Relaxed crystal structures

La3O4(NO3) (Cmmm), relaxed in r2SCAN:
{"group": "Cmmm", "cell": {"a": 15.614, "b": 23.077, "c": 4.055}, "sites": [["La", "4g", 0.3807, 0, 0], ["La", "8q", 0.2473, 0.1265, 0.5], ["La", "8p", 0.1311, 0.263, 0], ["La", "4j", 0, 0.3773, 0.5], ["O", "8q", 0.3576, 0.0647, 0.5], ["O", "4i", 0, 0.4377, 0], ["O", "8p", 0.2327, 0.1803, 0], ["O", "8q", 0.3624, 0.1894, 0.5], ["O", "4i", 0, 0.3082, 0], ["N", "4g", 0.1629, 0, 0], ["O", "4g", 0.086, 0, 0], ["O", "8p", 0.2066, 0.0472, 0], ["N", "4j", 0, 0.1539, 0.5], ["O", "4j", 0, 0.1014, 0.5], ["O", "8q", 0.0701, 0.1828, 0.5]]}

La3Y3O8(NO3)2 (P-1), relaxed in r2SCAN:
{"group": "P-1", "cell": {"a": 13.48, "b": 13.601, "c": 3.924, "alpha": 89.89, "beta": 89.98, "gamma": 110.1}, "sites": [["La", "2i", 0.382, 0.3823, 0.0005], ["La", "2i", 0.8702, 0.3886, -0.0006], ["La", "2i", 0.3865, 0.8707, 0.005], ["Y", "2i", 0.1286, 0.3859, 0.5026], ["Y", "2i", 0.3865, 0.1306, 0.4946], ["Y", "2i", 0.6245, 0.376, 0.4992], ["O", "2i", 0.2942, 0.4269, 0.5054], ["O", "2i", 0.4299, 0.2946, 0.5049], ["O", "2i", 0.5673, 0.4341, -0.0012], ["O", "2i", 0.062, 0.4154, 0.0032], ["O", "2i", 0.4112, 0.0608, -0.0058], ["O", "2i", 0.1784, 0.5565, 0.5026], ["O", "2i", 0.5566, 0.1748, 0.4936], ["O", "2i", 0.6911, 0.3072, -0.0064], ["N", "2i", 0.177, 0.1803, 0.1797], ["O", "2i", 0.1241, 0.1289, 0.4105], ["O", "2i", 0.1585, 0.2594, 0.0577], ["O", "2i", 0.2567, 0.161, 0.062], ["N", "2i", 0.8577, 0.16, 0.5814], ["O", "2i", 0.8969, 0.1153, 0.7777], ["O", "2i", 0.9092, 0.2531, 0.4755], ["O", "2i", 0.7625, 0.1182, 0.4778]]}

La5YO8(NO3)2 (Cmmm), relaxed in r2SCAN:
{"group": "Cmmm", "cell": {"a": 15.454, "b": 22.916, "c": 4.01}, "sites": [["La", "4g", 0.3831, 0, 0], ["La", "8q", 0.2496, 0.126, 0.5], ["La", "8p", 0.1285, 0.2643, 0], ["Y", "4j", 0, 0.3791, 0.5], ["O", "8q", 0.3633, 0.0656, 0.5], ["O", "4i", 0, 0.4354, 0], ["O", "8p", 0.2342, 0.1809, 0], ["O", "8q", 0.3677, 0.1871, 0.5], ["O", "4i", 0, 0.3139, 0], ["N", "4g", 0.1626, 0, 0], ["O", "4g", 0.085, 0, 0], ["O", "8p", 0.2068, 0.0475, 0], ["N", "4j", 0, 0.1527, 0.5], ["O", "4j", 0, 0.0998, 0.5], ["O", "8q", 0.0707, 0.1818, 0.5]]}

La3O4(NO3) (P-1), relaxed in r2SCAN:
{"group": "P-1", "cell": {"a": 13.866, "b": 13.012, "c": 4.082, "alpha": 81.38, "beta": 90.21, "gamma": 88.14}, "sites": [["La", "2i", 0.0952, 0.3909, 0.5543], ["La", "2i", 0.2684, 0.1261, 0.6782], ["La", "2i", 0.1611, 0.6246, 0.9478], ["La", "2i", 0.4952, 0.1219, 0.1885], ["La", "2i", 0.3348, 0.3746, 0.0627], ["La", "2i", 0.4217, 0.6183, 0.4389], ["O", "2i", 0.0824, 0.5838, 0.4663], ["O", "2i", 0.1556, 0.4444, 0.0323], ["O", "2i", 0.2431, 0.3004, 0.6012], ["O", "2i", 0.3317, 0.1714, 0.1611], ["O", "2i", 0.4326, 0.0581, 0.7186], ["O", "2i", 0.3172, 0.5799, 0.9622], ["O", "2i", 0.4148, 0.438, 0.5329], ["O", "2i", 0.5071, 0.299, 0.1018], ["N", "2i", 0.0489, 0.1712, 0.0642], ["O", "2i", 0.0228, 0.258, 0.1552], ["O", "2i", 0.1252, 0.1256, 0.1885], ["O", "2i", 0.0023, 0.1366, -0.147], ["N", "2i", 0.278, 0.8385, 0.4455], ["O", "2i", 0.3624, 0.8493, 0.3319], ["O", "2i", 0.2349, 0.757, 0.4098], ["O", "2i", 0.2397, 0.9046, 0.595]]}

CaLa4ThO8(NO3)2 (P-1), relaxed in r2SCAN:
{"group": "P-1", "cell": {"a": 13.526, "b": 13.002, "c": 4.036, "alpha": 81.22, "beta": 89.86, "gamma": 88.73}, "sites": [["La", "2i", 0.0875, 0.3893, 0.5497], ["La", "2i", 0.2616, 0.125, 0.6821], ["Ca", "2i", 0.1604, 0.6063, 0.9413], ["La", "2i", 0.4956, 0.1219, 0.1869], ["Th", "2i", 0.3325, 0.374, 0.0624], ["La", "2i", 0.4146, 0.6162, 0.4432], ["O", "2i", 0.085, 0.5722, 0.4584], ["O", "2i", 0.1627, 0.4267, 0.0328], ["O", "2i", 0.2541, 0.3021, 0.5968], ["O", "2i", 0.3282, 0.173, 0.1603], ["O", "2i", 0.429, 0.0562, 0.7198], ["O", "2i", 0.3243, 0.5615, 0.9744], ["O", "2i", 0.4143, 0.4331, 0.5346], ["O", "2i", 0.5029, 0.3004, 0.0993], ["N", "2i", 0.0288, 0.1764, 0.076], ["O", "2i", -0.0066, 0.2601, 0.1602], ["O", "2i", 0.116, 0.1478, 0.1791], ["O", "2i", -0.0164, 0.1276, -0.1068], ["N", "2i", 0.2758, 0.8363, 0.4585], ["O", "2i", 0.3625, 0.8454, 0.3309], ["O", "2i", 0.2372, 0.7491, 0.4859], ["O", "2i", 0.2339, 0.9116, 0.5547]]}

La3ThO6I (C2/m), relaxed in r2SCAN:
{"group": "C2/m", "cell": {"a": 32.654, "b": 4.076, "c": 13.705, "beta": 93.77}, "sites": [["La", "4i", 0.7535, 0, 0.8855], ["La", "4i", 0.8542, 0, 0.7318], ["La", "4i", 0.9573, 0, 0.5839], ["La", "4i", 0.5482, 0, 0.6818], ["La", "4i", 0.8499, 0, 0.2091], ["La", "4i", 0.3499, 0, 0.9667], ["Th", "4i", 0.4506, 0, 0.8257], ["Th", "4i", 0.949, 0, 0.0713], ["O", "4i", 0.273, 0, 0.9569], ["O", "4i", 0.8255, 0, 0.8746], ["O", "4i", 0.3762, 0, 0.7994], ["O", "4i", 0.9264, 0, 0.7391], ["O", "4i", 0.4759, 0, 0.66], ["O", "4i", 0.0295, 0, 0.5842], ["O", "4i", 0.3221, 0, 0.1587], ["O", "4i", 0.8746, 0, 0.0594], ["O", "4i", 0.427, 0, 0.9841], ["O", "4i", 0.9758, 0, 0.9122], ["O", "4i", 0.5256, 0, 0.8401], ["O", "4i", 0.0806, 0, 0.7625], ["I", "4i", 0.2599, 0, 0.6802], ["I", "4i", 0.3735, 0, 0.4906]]}

ThO2 (Fm-3m), relaxed in r2SCAN:
{"group": "Fm-3m", "cell": {"a": 5.602}, "sites": [["Th", "4a", 0, 0, 0], ["O", "8c", 0.25, 0.25, 0.25]]}

La3ThO6I (Cmcm), relaxed in r2SCAN:
{"group": "Cmcm", "cell": {"a": 27.979, "b": 17.193, "c": 5.756}, "sites": [["La", "8g", 0.2067, 0.2636, 0.25], ["La", "8g", 0.1002, 0.7289, 0.25], ["La", "4c", 0, 0.2702, 0.25], ["La", "8g", 0.2022, 0.9177, 0.25], ["La", "8g", 0.1033, 0.4209, 0.25], ["Th", "4c", 0, 0.5757, 0.25], ["Th", "8g", 0.2033, 0.5824, 0.25], ["O", "16h", 0.0506, 0.3343, -0.0028], ["O", "16h", 0.1552, 0.3327, -0.0121], ["O", "16h", 0.2581, 0.3374, 0.0029], ["O", "8e", 0.4505, 0, 0], ["O", "8e", 0.3409, 0, 0], ["O", "8e", 0.2417, 0, 0], ["I", "8g", 0.1189, 0.1186, 0.25], ["I", "4c", 0, 0.8556, 0.25]]}

Sr2La5Th5O18I3 (Cmcm), relaxed in r2SCAN:
{"group": "Cmcm", "cell": {"a": 27.675, "b": 17.497, "c": 5.702}, "sites": [["Sr", "8g", 0.2074, 0.262, 0.25], ["La", "8g", 0.1024, 0.7247, 0.25], ["La", "4c", 0, 0.2728, 0.25], ["La", "8g", 0.2028, 0.915, 0.25], ["Th", "8g", 0.1059, 0.4212, 0.25], ["Th", "4c", 0, 0.5765, 0.25], ["Th", "8g", 0.2072, 0.5844, 0.25], ["O", "16h", 0.0508, 0.3406, 0.0012], ["O", "16h", 0.152, 0.3406, -0.0065], ["O", "16h", 0.2577, 0.3421, -0.0023], ["O", "8e", 0.4486, 0, 0], ["O", "8e", 0.3456, 0, 0], ["O", "8e", 0.2432, 0, 0], ["I", "8g", 0.114, 0.1329, 0.25], ["I", "4c", 0, 0.8462, 0.25]]}

La5YO8(NO3)2 (P-1), relaxed in r2SCAN:
{"group": "P-1", "cell": {"a": 13.499, "b": 13.047, "c": 4.053, "alpha": 81.06, "beta": 89.66, "gamma": 89.05}, "sites": [["La", "2i", 0.0886, 0.385, 0.5528], ["La", "2i", 0.2608, 0.1212, 0.687], ["Y", "2i", 0.1604, 0.6072, 0.9422], ["La", "2i", 0.4951, 0.1212, 0.1872], ["La", "2i", 0.3332, 0.3702, 0.0663], ["La", "2i", 0.4179, 0.617, 0.4428], ["O", "2i", 0.0918, 0.58, 0.4559], ["O", "2i", 0.1489, 0.4389, 0.0268], ["O", "2i", 0.2384, 0.2956, 0.6029], ["O", "2i", 0.3259, 0.1668, 0.1657], ["O", "2i", 0.4297, 0.0562, 0.721], ["O", "2i", 0.3131, 0.5761, 0.9718], ["O", "2i", 0.4135, 0.4362, 0.5342], ["O", "2i", 0.5074, 0.2979, 0.1014], ["N", "2i", 0.0206, 0.1747, 0.0794], ["O", "2i", -0.0073, 0.2637, 0.1533], ["O", "2i", 0.1039, 0.1394, 0.1874], ["O", "2i", 0.9693, 0.1303, 0.9027], ["N", "2i", 0.2722, 0.8354, 0.4676], ["O", "2i", 0.3577, 0.8474, 0.3364], ["O", "2i", 0.2319, 0.7489, 0.4753], ["O", "2i", 0.2311, 0.9063, 0.5884]]}

La3ThO6I (Cmcm), relaxed in r2SCAN:
{"group": "Cmcm", "cell": {"a": 27.783, "b": 17.413, "c": 5.75}, "sites": [["La", "8g", 0.2079, 0.2637, 0.25], ["La", "8g", 0.1019, 0.7252, 0.25], ["La", "4c", 0, 0.2736, 0.25], ["La", "8g", 0.2009, 0.9175, 0.25], ["Th", "8g", 0.1056, 0.4219, 0.25], ["Th", "4c", 0, 0.5763, 0.25], ["La", "8g", 0.2066, 0.5817, 0.25], ["O", "16h", 0.0507, 0.3403, 0.0006], ["O", "16h", 0.1519, 0.3355, 0.002], ["O", "16h", 0.2606, 0.3347, 0.0073], ["O", "8e", 0.4493, 0, 0], ["O", "8e", 0.3481, 0, 0], ["O", "8e", 0.239, 0, 0], ["I", "8g", 0.1146, 0.128, 0.25], ["I", "4c", 0, 0.847, 0.25]]}

Pb4La4Th5O20 (Cmcm), relaxed in r2SCAN:
{"group": "Cmcm", "cell": {"a": 23.007, "b": 21.739, "c": 5.702}, "sites": [["La", "8g", 0.2611, 0.1955, 0.25], ["La", "4c", 0, 0.1912, 0.25], ["La", "4c", 0, 0.6925, 0.25], ["Pb", "8g", 0.1248, 0.8123, 0.25], ["Pb", "8g", 0.2674, 0.9373, 0.25], ["Th", "8g", 0.1232, 0.3071, 0.25], ["Th", "4c", 0, 0.4347, 0.25], ["Th", "8g", 0.1204, 0.5651, 0.25], ["O", "16h", 0.0627, 0.239, 0.0069], ["O", "16h", 0.1848, 0.2392, -0.0003], ["O", "16h", 0.0631, 0.3714, 0.0061], ["O", "16h", 0.1838, 0.3711, 0.0032], ["O", "8e", 0.4395, 0, 0], ["O", "8e", 0.319, 0, 0]]}
